Relaxed surfaces of SrZn2P2 (P-3m1)

Miller indices refer to the conventional cell with roughly a = 4.1 Å, c = 7.1 Å. A slab's termination, or an adsorbate's site, needn't be the most stable one. Unless it was free, the lattice is the bulk crystal's, which may come from another functional.

A (10-11) slab (10 P, 5 Sr and 10 Zn atoms), relaxed in r2SCAN+D3(BJ):
25
Lattice="4.0543 0 0 2.0272 7.8798 0 0 0 29.8341" pbc="T T F"
Zn 2.027 1.835 8.243
P 4.054 0.666 8.38
Sr 4.054 6.34 8.529
P 2.027 4.093 8.78
Zn 4.054 3.081 9.668
Zn 4.054 0.262 10.799
P 4.054 7.01 11.54
Sr 2.027 4.763 11.78
P 4.054 2.477 11.988
Zn 2.027 1.346 12.711
Zn 4.054 6.578 13.959
P 2.027 5.46 14.726
Sr 4.054 3.186 14.917
P 2.027 0.913 15.109
Zn 2.027 7.674 15.875
Zn 2.027 5.027 17.124
P 4.054 3.896 17.846
Sr 2.027 1.61 18.054
P 2.027 7.242 18.295
Zn 4.054 6.11 19.035
Zn 4.054 3.292 20.166
P 2.027 2.28 21.054
Sr 4.054 0.033 21.305
P 4.054 5.706 21.454
Zn 2.027 4.537 21.591

A (0001) slab (4 P, 2 Sr and 4 Zn atoms), relaxed in r2SCAN+D3(BJ):
10
Lattice="4.0543 0 0 -2.0272 3.5111 0 0 0 27.6839" pbc="T T F"
Zn 2.027 1.17 7.905
P 0 2.341 8.265
Sr 0 0 10.316
P 2.027 1.17 12.252
Zn 0 2.341 12.932
Zn 2.027 1.17 14.752
P 0 2.341 15.432
Sr 0 0 17.368
P 2.027 1.17 19.419
Zn 0 2.341 19.778

A (10-11) slab (14 P, 7 Sr and 14 Zn atoms), relaxed in r2SCAN+D3(BJ) with the first 9 atoms held:
35
Lattice="4.0543 0 0 2.0272 7.8798 0 0 0 36.1207" pbc="T T F"
P 2.027 0.928 15.1
Zn 2.027 7.682 15.847
Zn 2.027 5.006 17.13
P 4.054 3.88 17.877
Sr 2.027 1.622 18.06
P 2.027 7.243 18.244
Zn 4.054 6.118 18.991
Zn 4.054 3.441 20.273
P 2.027 2.316 21.02
Zn 2.026 1.846 8.248
P 4.053 0.676 8.39
Sr 4.054 6.349 8.535
P 2.028 4.103 8.781
Zn 4.054 3.087 9.665
Zn 4.052 0.27 10.81
P 4.052 7.016 11.55
Sr 2.026 4.772 11.781
P 4.055 2.488 11.987
Zn 2.027 1.36 12.707
Zn 4.053 6.581 13.967
P 2.026 5.454 14.73
Sr 4.054 3.192 14.922
Sr 4.055 0.051 21.198
P 4.056 5.669 21.391
Zn 2.029 4.543 22.153
Zn 2.027 1.883 23.413
P 4.054 0.755 24.134
Sr 4.055 6.352 24.339
P 2.029 4.107 24.571
Zn 4.056 2.974 25.311
Zn 4.054 0.157 26.456
P 4.054 7.02 27.34
Sr 2.028 4.774 27.585
P 4.056 2.568 27.731
Zn 2.029 1.397 27.873
